Relaxed surfaces of Rh7In3 (P21/m)

Miller indices refer to the conventional cell with roughly a = 7.6 Å, b = 4.5 Å, c = 9.6 Å, beta = 108.5°. A slab's termination, or an adsorbate's site, needn't be the most stable one. Unless it was free, the lattice is the bulk crystal's, which may come from another functional.

A (100) slab (12 In and 28 Rh atoms), relaxed in r2SCAN with the first 15 atoms held:
40
Lattice="4.5078 0 0 0 9.8851 0 0 0 27.6072" pbc="T T F"
Rh 1.127 5.706 11.342
Rh 3.381 1.484 11.435
Rh 1.127 3.108 11.883
Rh 3.381 8.649 12.208
In 1.127 0.469 12.664
Rh 3.381 6.032 12.794
Rh 1.127 7.679 13.416
In 3.381 3.185 13.488
In 1.127 5.046 14.12
Rh 3.381 0.478 14.308
Rh 1.127 2.316 14.827
In 3.381 7.633 15.015
In 1.127 9.494 15.647
Rh 3.381 5 15.719
Rh 1.127 6.647 16.341
In 1.127 1.886 7.335
Rh 3.381 7.555 7.722
In 3.381 4.774 7.941
Rh 1.127 9.127 8.003
In 1.127 6.514 8.659
Rh 3.381 2.296 8.817
Rh 1.127 3.854 9.353
In 3.381 9.513 9.483
Rh 1.127 1.184 9.956
Rh 3.381 6.81 10.352
Rh 1.127 8.392 10.735
Rh 3.381 4.196 10.807
In 3.381 2.392 16.47
Rh 1.127 4.034 16.98
Rh 3.381 9.634 17.223
Rh 1.127 1.381 17.627
Rh 3.381 7.029 17.787
Rh 1.127 8.489 18.256
Rh 3.381 4.359 18.478
Rh 1.127 5.92 18.84
Rh 3.381 1.712 19.164
In 1.127 3.278 19.742
Rh 3.381 8.963 19.678
Rh 1.127 0.478 19.97
In 3.381 6.338 20.429

A (001) slab (12 In and 28 Rh atoms), relaxed in r2SCAN with the first 21 atoms held:
40
Lattice="4.5078 0 0 0 7.4902 0 0 0 32.1898" pbc="T T F"
In 3.381 2.8 11.478
Rh 1.127 6.163 11.896
Rh 3.381 0.141 12.135
Rh 1.127 3.662 12.887
Rh 3.381 5.13 13.127
In 1.127 1.003 13.545
Rh 3.381 2.47 14.183
Rh 1.127 5.696 14.508
In 3.381 7.213 15.035
Rh 1.127 3.229 15.534
Rh 3.381 4.674 15.848
Rh 1.127 0.642 16.342
In 3.381 2.17 16.947
In 1.127 5.436 17.248
Rh 3.381 6.964 17.853
Rh 1.127 2.932 18.346
Rh 3.381 4.377 18.66
In 1.127 0.393 19.159
Rh 3.381 1.91 19.686
Rh 1.127 5.136 20.011
In 3.381 6.603 20.65
Rh 1.127 4.248 7.562
In 3.381 5.831 7.718
In 1.127 1.576 7.978
Rh 3.381 3.136 8.743
Rh 1.127 6.643 9.158
Rh 3.381 0.611 9.413
In 1.127 4.079 10.112
Rh 3.381 5.63 10.493
Rh 1.127 1.326 10.818
Rh 1.127 2.496 21.039
Rh 3.381 3.941 21.295
Rh 1.127 7.473 22.035
Rh 3.381 1.478 22.312
In 1.127 4.751 22.777
Rh 3.381 6.136 23.324
Rh 1.127 2.065 23.669
In 3.381 3.53 24.372
Rh 1.127 7.12 24.538
Rh 3.381 0.803 24.747
